Relaxed structures: amorphous Bi25Hf6Zr5Te64 oxide

A learned potential made each cell by melting and quenching, and DFT then relaxed it at 0 K.

A cell of the glass, with its volume free (Bi8Hf2O64Te22Zr2), relaxed in r2SCAN+rVV10:
98
Lattice="11.6476 0 0 0 11.6476 0 0 0 11.6476" pbc="T T T"
Hf 3.012 4.891 0.156
O 3.217 6.878 0.194
O 2.282 9.399 0.368
O 11.292 11.129 0.444
O 4.618 3.703 0.458
O 0.583 7.455 0.538
O 6.678 1.653 0.721
O 9.421 2.369 0.962
Te 8.287 0.747 1.133
O 9.272 9.588 1.142
O 6.522 10.505 1.178
O 10.753 4.735 1.36
Te 7.995 8.234 1.369
O 3.942 11.471 1.437
O 9.295 6.87 1.453
O 4.69 8.749 1.66
O 1.478 0.163 1.827
Te 9.234 3.91 2.099
O 2.493 5.148 2.098
Bi 2.769 7.809 2.2
Te 11.588 10.803 2.419
Te 3.154 1.301 2.451
Te 5.169 10.351 2.492
O 10.411 0.516 2.875
O 5.058 1.441 2.928
O 7.818 8.483 3.218
O 7.702 2.178 3.26
Te 1.317 4.18 3.292
O 2.914 9.848 3.366
Te 6.074 3.031 3.496
O 10.225 3.401 3.598
O 4.303 7.048 3.668
O 0.817 5.717 4.19
O 2.842 0.786 4.255
O 2.88 3.733 4.314
O 0.502 11.083 4.404
Te 7.038 6.336 4.543
Bi 10.968 7.514 4.528
O 8.937 6.25 4.809
Bi 10.357 1.632 4.89
O 7.179 4.352 4.871
Te 2.1 10.227 5.02
O 1.255 8.495 5.104
O 5.591 2.284 5.219
O 0.544 2.722 5.213
Te 7.937 9.629 5.242
Te 3.71 6.611 5.388
O 9.748 9.231 5.435
O 7.146 7.965 5.772
O 5.47 6.022 5.87
Bi 2.479 2.271 5.971
O 4.104 8.493 5.951
Te 9.838 4.955 6.428
O 10.978 6.522 6.444
O 8.236 2.084 6.518
Te 6.575 2.936 6.746
O 1.441 0.429 6.99
O 7.68 10.223 7.051
O 10.326 0.603 7.248
O 3.718 4.284 7.212
O 4.354 10.777 7.319
O 8.456 5.636 7.522
O 5.975 1.376 7.672
O 3.162 6.898 7.727
Te 3.532 8.876 7.785
Te 0.068 11.117 7.878
O 10.775 4.337 7.969
Bi 1.1 5.212 8.212
Bi 8.297 0.234 8.25
Te 4.555 5.394 8.462
Te 4.271 0.435 8.673
Bi 8.342 8.022 8.821
O 5.071 8.526 8.776
O 1.42 3.113 8.898
O 9.706 10.267 8.901
O 5.571 3.875 9.291
Te 8.072 4.599 9.512
O 0.342 0.317 9.567
O 5.768 11.485 9.686
O 3.207 5.14 9.774
O 7.321 6.29 9.825
O 3.17 10.877 9.837
O 0.463 6.371 9.92
O 7.509 9.292 10.309
O 0.436 9.497 10.259
Te 0.583 2.573 10.477
O 9.637 4.932 10.465
O 9.748 7.91 10.539
Te 1.684 7.994 10.712
Bi 5.458 9.618 10.735
Te 5.76 2.726 10.95
Zr 10.02 9.999 10.865
O 8.794 0.183 11.046
O 2.003 1.527 11.172
O 7.257 3.886 11.23
Hf 1.581 11.14 11.188
O 1.242 4.079 11.459
Zr 10.637 6.285 11.569

A cell of the glass, with its volume free (Bi10Hf2O67Te23Zr), relaxed in r2SCAN+rVV10:
103
Lattice="11.8544 0 0 0 11.8544 0 0 0 11.8544" pbc="T T T"
Bi 0.662 11.565 0.083
O 8.879 2.796 0.269
Te 5.752 5.626 0.349
O 8.289 0.019 0.663
O 4.276 1.811 0.718
Bi 6.752 1.986 0.696
O 1.705 4.938 0.69
Te 10.662 2.8 0.765
O 3.094 11.395 0.932
Te 7.056 10.459 1.125
O 1.529 1.729 1.346
Te 9.036 6.599 1.748
O 4.6 5.186 1.768
O 10.713 5.467 1.883
O 11.506 8.309 1.949
Te 1.522 8.596 1.994
O 6.25 0.056 2.196
Te 3.157 1.258 2.157
O 8.136 5.012 2.296
Hf 2.691 4.927 2.496
O 2.339 6.998 2.609
O 6.83 2.495 2.838
O 3.313 3.041 3.047
O 7.085 7.171 3.131
O 0.877 4.538 3.427
O 8.93 9.376 3.473
O 9.73 6.891 3.612
Te 11.024 5.249 3.848
Te 7.048 0.936 3.909
Te 6.822 5.437 3.881
O 1.17 9.078 3.868
O 6.202 9.874 3.933
Zr 10.93 8.678 4.035
O 10.251 1.698 4.15
Te 11.73 0.627 4.255
O 3.437 5.235 4.459
O 5.28 0.763 4.589
O 0.042 6.772 4.641
Te 4.367 10.535 4.647
O 10.903 10.799 4.569
Te 7.629 8.928 4.76
Bi 4.263 3.336 5.145
O 8.138 5.17 5.228
Bi 2.379 7.08 5.195
O 3.954 8.745 5.408
O 7.204 2.291 5.474
O 5.918 6.446 5.456
O 2.616 11.388 5.457
O 8.021 10.476 5.898
O 2.459 2.603 6.042
O 10.258 8.568 5.982
O 0.23 0.9 6.106
O 5.108 10.596 6.387
Te 8.763 2.725 6.489
Te 0.914 3.464 6.714
Bi 10.012 10.771 6.862
O 1.721 5.122 7.037
Te 6.802 5.962 7.084
O 8.998 0.986 7.169
Te 1.937 11.749 7.18
O 4.918 4.239 7.337
Te 10.213 6.997 7.308
O 8.308 7.368 7.269
O 2.787 7.51 7.322
O 0.577 10.396 7.316
Hf 4.326 8.953 7.53
Bi 6.697 11.7 7.733
O 4.945 1.425 7.928
O 7.738 3.32 7.918
O 5.708 7.354 7.852
O 2.942 10.322 8.087
O 0.835 2.708 8.425
O 10.763 8.249 8.571
Bi 3.215 5.829 8.698
O 5.829 9.873 8.703
O 8.593 10.485 8.696
Te 5.328 3.026 8.786
O 9.847 5.63 8.813
Bi 1.006 9.128 9.089
O 3.566 3.329 9.495
O 3.603 7.963 9.507
Bi 7.289 8.467 9.505
O 7.119 5.826 9.635
O 7.263 0.587 9.947
O 1.345 5.532 9.905
Te 8.654 4.84 10.087
O 11.811 10.539 10.213
Te 8.828 11.506 10.4
Bi 1.647 2.88 10.45
O 2.053 0.636 10.558
O 3.235 10.022 10.723
O 4.281 6.073 11.085
O 8.107 9.862 11.149
Te 3.955 11.755 11.11
O 5.899 8.255 11.176
O 11.306 3.946 11.256
Te 4.012 8.22 11.323
O 11.177 1.344 11.486
Te 0.508 6.008 11.539
O 6.128 3.924 11.577
O 9.013 6.007 11.556
O 1.551 7.654 11.811
O 5.625 10.844 11.824

A cell of the glass, with its volume free (Bi8Hf2O64Te22Zr2), relaxed in r2SCAN+rVV10:
98
Lattice="11.7497 0 0 0 11.7497 0 0 0 11.7497" pbc="T T T"
O 0.986 2.052 0.097
O 2.691 4.215 0.129
Bi 7.703 1.124 0.238
O 5.13 7.281 0.175
Te 7.56 8.709 0.15
O 3.504 9.335 0.225
O 3.9 1.377 0.303
O 1.738 11.429 0.625
Te 1.818 9.614 1.014
O 5.394 4.966 1.142
O 0.483 6.763 1.268
Te 1.36 3.571 1.37
Zr 3.689 5.8 1.389
O 10.788 10.513 1.378
Te 10.394 6.381 1.637
O 6.004 0.627 1.944
O 7.82 8.46 1.994
Te 4.05 0.811 2.114
Bi 11.096 0.76 2.165
O 10.527 4.63 2.305
O 2.007 2.114 2.394
O 8.767 1.01 2.537
O 2.546 4.643 2.642
O 3.805 7.246 2.784
O 3.944 10.008 3.174
Bi 9.168 9.433 3.449
O 4.399 2.15 3.46
Te 5.016 8.504 3.524
O 10.942 7.14 3.693
O 7.339 10.634 3.678
Te 7.337 0.737 3.758
O 11.307 2.484 3.927
O 10.962 11.396 4.017
Te 1.058 6.969 4.081
O 1.186 8.873 4.07
Te 10.539 4.089 4.44
Bi 2.644 3.041 4.485
O 7.192 4.27 4.515
O 1.644 0.676 4.741
Te 7.932 6.203 4.657
O 0.421 4.953 4.777
O 6.112 6.698 4.94
O 8.262 8.225 4.945
O 4.297 4.537 4.984
O 4.18 8.391 5.231
Bi 2.565 10.056 5.177
O 8.557 0.551 5.445
Te 11.72 0.486 5.564
Te 5.804 3.551 5.6
O 1.449 7.143 6.042
O 8.679 5.83 6.336
O 0.31 10.509 6.306
O 10.701 3.413 6.378
O 3.688 2.26 6.605
Bi 4.779 6.59 6.676
O 6.157 0.915 6.984
O 5.932 4.732 7.077
O 7.306 10.301 7.06
O 8.017 2.739 7.151
Te 7.92 0.457 7.253
Te 7.99 8.564 7.383
O 2.661 9.469 7.376
Te 3.895 0.639 7.48
O 1.883 0.403 7.629
O 2.126 4.826 7.614
Te 0.816 6.227 7.615
O 6.301 7.819 7.591
Te 9.481 3.701 7.774
Te 1.362 10.399 8.336
O 10.139 2.105 8.643
O 1.78 7.243 8.868
O 4.106 1.288 9.239
Te 6.173 2.943 9.179
O 8.186 8.669 9.3
O 11.036 7.564 9.394
O 1.816 2.579 9.497
Te 2.567 4.279 9.58
O 4.789 6.238 9.68
O 7.423 4.337 9.807
Bi 9.153 6.642 9.809
O 2.59 10.823 9.768
O 7.148 1.462 9.86
O 0.288 0.572 9.98
O 0.862 5.016 9.977
Te 11.23 2.217 10.394
Te 4.01 7.912 10.522
Hf 2.451 0.864 10.681
O 5.185 3.543 10.66
Zr 0.558 6.945 10.802
Hf 6.042 5.426 11.06
Bi 10.371 10.422 11.065
O 0.74 9.025 11.275
O 2.663 6.848 11.395
O 9.966 1.217 11.525
O 10.503 5.854 11.454
O 7.644 6.687 11.459
O 9.43 8.463 11.564
O 8.208 10.827 11.722

A cell of the glass, with its volume free (Bi8Hf2O64Te22Zr2), relaxed in r2SCAN+rVV10:
98
Lattice="11.6964 0 0 0 11.6964 0 0 0 11.6964" pbc="T T T"
O 9.683 4.848 0.023
O 3.303 11.507 0.034
Te 9.131 11.386 0.137
Te 4.927 10.547 0.205
Te 10.251 2.891 0.28
Te 1.236 11.623 0.299
Hf 5.114 7.033 0.427
O 10.785 0.586 0.516
Te 8.232 6.279 0.628
O 0.72 4.879 0.677
O 4.241 8.844 0.713
O 11.419 7.247 0.914
O 1.557 1.493 1.283
O 8.742 2.44 1.272
O 6.869 7.623 1.32
O 8.796 10.575 1.803
O 7.991 5.301 2.229
Te 0.297 5.937 2.191
O 4.963 5.944 2.212
O 1.711 10.878 2.166
Bi 3.236 4.524 2.367
O 2.114 6.394 2.507
O 4.547 11.507 2.466
O 6.175 2.07 2.889
Te 2.494 0.706 3.023
O 1.036 3.936 3.243
Te 9.428 9.387 3.414
Bi 8.003 3.177 3.51
Bi 6.538 6.601 3.496
Te 5.885 0.339 3.726
O 0.713 1.172 3.914
O 7.662 9.294 3.984
Te 11.597 2.921 4.408
Bi 3.041 8.71 4.417
O 9.952 10.861 4.39
O 3.642 4.5 4.45
O 0.711 8.576 4.522
O 2.565 11.057 4.508
O 6.815 4.706 4.635
O 4.768 7.047 4.848
O 9.517 4.595 4.914
O 4.718 1.097 5.005
O 5.047 10.167 4.995
O 9.862 8.003 5.202
O 7.976 1.845 5.492
Bi 0.309 11.17 5.484
O 2.33 6.796 5.701
Te 11.57 7.388 5.712
O 10.821 1.332 5.872
O 0.862 3.446 5.932
Te 3.845 5.716 5.859
Te 8.349 5.484 6.056
Bi 6.652 9.211 6.081
Zr 3.711 11.507 6.334
O 1.927 0.824 6.488
O 2.919 9.421 6.475
Te 8.993 1.06 6.847
O 7.294 11.036 6.958
O 7.503 4.215 7.229
O 0.243 8.537 7.237
Te 5.987 2.701 7.316
O 9.744 5.489 7.449
O 4.985 7.466 7.427
O 9.833 2.753 7.647
O 5.066 10.099 7.634
O 4.914 1.018 7.694
Bi 0.712 2.125 7.691
O 11.356 11.212 7.845
O 7.379 1.626 8.133
O 7.455 7.727 8.448
Te 3.523 9.232 8.403
O 9.541 9.284 8.365
O 2.695 10.912 8.444
O 2.673 2.792 8.563
Te 5.847 6.488 8.772
Te 11.372 9.603 8.752
Hf 6.288 11.402 8.782
Te 9.39 4.145 8.877
O 3.85 5.657 8.897
O 5.657 3.407 9.031
O 11.178 4.46 9.465
Te 3.283 1.484 9.811
O 7.645 10.353 9.78
O 10.154 7.324 9.91
Te 8.505 8.596 9.876
O 4.852 10.245 10.009
O 1.517 6.556 10.059
Te 2.678 5.038 10.193
O 5.335 7.596 10.189
O 9.465 2.4 10.341
O 1.464 1.249 10.401
O 6.07 0.827 10.521
Zr 11.383 6.127 10.819
O 10.019 9.957 10.959
O 3.933 2.789 11.137
Bi 6.117 2.825 11.073
O 6.74 5.586 11.38
O 3.675 5.649 11.688

A cell of the glass, with its volume free (Bi10Hf2O67Te22Zr2), relaxed in r2SCAN+rVV10:
103
Lattice="11.8301 0 0 0 11.8301 0 0 0 11.8301" pbc="T T T"
O 0.706 6.528 0.073
O 9.818 5.899 0.202
O 5.328 3.427 0.354
Zr 5.333 7.235 0.439
O 8.387 3.718 0.52
O 5.221 9.492 0.537
O 3.838 5.595 0.626
Te 3.164 1.597 0.927
Bi 6.922 1.969 0.851
O 7.944 10.599 0.886
O 11.823 10.61 0.871
O 4.692 0.574 1.439
Te 9.717 0.021 1.531
O 6.438 5.809 1.497
O 2.864 10.021 1.683
O 9.204 7.866 1.857
Te 4.975 4.353 2.045
O 1.89 0.977 2.172
O 3.463 3.016 2.192
Bi 8.524 5.778 2.209
O 8.345 0.874 2.517
Te 0.158 2.689 2.549
O 4.861 7.845 2.474
O 6.51 3.202 2.606
Bi 4.749 10.373 2.639
O 11.035 1.012 2.717
O 10.008 10.439 2.746
Te 1.94 6.941 2.766
Bi 1.052 10.563 2.783
O 10.439 3.683 3.134
Te 8.514 9.116 3.091
O 0.791 5.568 3.219
O 0.882 8.402 3.261
O 7.35 7.349 3.594
Te 5.444 7.26 4.199
O 3.222 11.277 4.204
O 0.831 2.644 4.268
Bi 8.425 2.411 4.396
O 3.066 6.838 4.37
O 9.64 8.638 4.496
O 9.463 5.872 4.779
O 5.359 8.973 4.846
Te 2.869 1.129 4.969
Bi 11.297 4.658 5.09
O 4.7 3.769 5.201
O 6.491 1.543 5.284
O 8.944 0.477 5.679
O 9.927 3.118 5.929
Te 2.855 5.325 5.914
Te 8.81 7.318 5.869
O 1.426 0.532 5.956
O 7.45 3.896 5.969
Te 7.393 11.27 6.194
Te 5.838 2.966 6.399
O 11.214 10.534 6.351
O 4.127 0.919 6.547
O 1.401 6.344 6.588
O 4.25 6.252 6.727
O 10.418 7.689 6.823
Bi 10.903 0.814 6.892
O 8.303 9.822 7.024
Te 1.252 10.183 7.049
O 10.896 4.953 7.421
O 8.469 6.092 7.388
O 2.778 4.035 7.604
Hf 8.956 4.145 7.557
O 6.836 0.203 7.824
Hf 0.003 6.637 8.011
O 8.576 2.234 8.123
O 0.744 8.638 8.061
O 6.085 7.562 8.155
Te 4.259 7.906 8.178
O 3.085 10.711 8.223
Bi 10.081 9.654 8.297
Te 4.047 0.447 8.428
O 0.563 11.34 8.403
O 9.732 0.006 8.529
O 6.974 4.564 8.64
O 2.894 1.798 8.978
Te 1.654 3.533 9.025
O 3.424 6.628 9.289
Te 8.141 0.994 9.434
O 1.037 5.425 9.365
Bi 7.523 6.51 9.418
O 9.378 4.483 9.649
O 10.789 7.23 9.74
O 4.636 8.986 9.846
Bi 5.353 3.928 9.892
O 6.631 2.115 10.197
O 9.011 9.488 10.362
O 2.662 3.958 10.578
O 9.508 1.848 10.715
O 5.795 5.936 10.659
O 1.497 9.454 10.722
Te 0.378 11.002 10.824
Zr 2.469 6.061 10.963
O 1.595 0.503 11.139
Te 7.319 9.835 11.101
Te 9.911 3.69 11.229
Te 3.5 9.75 11.294
Te 10.886 7.425 11.602
O 7.168 8.016 11.616
O 3.296 7.904 11.772

A cell of the glass, with its volume free (Bi8Hf2O64Te22Zr2), relaxed in r2SCAN+rVV10:
98
Lattice="11.8191 0 0 0 11.8191 0 0 0 11.8191" pbc="T T T"
Hf 9.388 7.803 0.054
Te 6.2 8.945 0.117
O 11.564 7.95 0.275
O 2.348 6.31 0.569
Bi 10.581 1.181 0.711
Te 0.463 6.13 0.66
O 0.112 10.633 0.794
O 4.253 3.92 0.929
O 9.82 5.983 0.94
O 7.126 10.306 0.989
O 7.593 7.718 1.114
O 7.586 3.963 1.212
Te 2.789 10.519 1.228
O 1.997 8.854 1.419
O 4.505 9.794 1.48
Te 3.099 2.634 1.735
O 4.485 1.456 2.12
O 10.355 3.191 2.112
O 1.046 4.51 2.148
O 9.84 8.562 2.086
Zr 0.07 9.099 2.34
O 7.329 1.368 2.35
Hf 9.018 4.861 2.387
O 0.557 6.943 2.448
O 0.508 1.352 2.583
Bi 6.018 11.446 2.691
Bi 6.237 3.123 2.916
Bi 2.552 6.268 3.119
Te 8.202 8.406 3.096
O 1.566 10.551 3.154
O 10.786 10.997 3.288
Te 11.741 3.589 3.388
O 8.243 6.523 3.414
O 3.56 3.698 3.546
O 10.565 5.058 3.822
Te 0.446 0.074 3.977
O 8.043 3.822 3.966
O 7.552 11.022 4.206
O 11.788 8.617 4.374
O 2.857 7.945 4.475
Bi 8.485 1.18 4.633
O 6.197 8.136 4.702
O 6.119 1.651 4.802
O 9.071 8.687 4.904
O 4.514 11.191 4.874
O 1.874 5.165 4.985
Te 6.096 6.314 5.012
O 10.856 1.63 5.246
O 1.816 2.275 5.265
Te 3.01 3.703 5.47
Te 2.299 9.214 5.708
Bi 9.304 4.929 5.937
Te 4.931 0.76 6.008
Te 10.788 8.556 5.977
Bi 7.342 9.898 6.144
O 4.652 6.223 6.246
O 7.413 6.18 6.341
O 10.532 6.738 6.32
O 8.911 11.584 6.47
O 11.365 3.931 6.578
O 8.077 2.27 6.674
O 1.002 8.281 6.746
Te 11.808 2.133 6.801
O 3.622 8.925 7.009
O 6.185 11.752 7.121
O 2.063 3.916 7.424
Te 1.121 5.559 7.564
O 8.73 8.974 7.883
Te 8.554 1.001 7.965
Zr 4.336 7.238 8.021
O 6.11 8.446 8.034
O 10.347 1.752 8.082
O 9.092 4.835 8.237
O 2.603 6.242 8.581
Te 7.703 7.646 8.681
Te 6.269 4.085 8.802
O 5.562 5.973 9.061
O 0.058 5.087 9.157
O 7.162 2.319 9.352
Te 4.035 10.224 9.631
O 4.722 3.503 9.696
Te 10.061 4.909 9.804
O 3.956 8.381 9.773
O 9.789 6.752 10.103
O 11.261 0.214 10.526
Te 1.56 2.284 10.492
O 7.215 4.5 10.509
O 7.629 8.391 10.529
O 5.624 10.451 10.6
O 2.037 4.073 10.719
Te 11.598 10.204 10.793
Bi 3.824 5.175 10.97
O 2.723 10.485 10.979
O 9.841 9.673 11.103
O 9.094 2.33 11.285
Te 7.288 2.73 11.417
O 2.837 1.575 11.661
O 0.164 2.581 11.716
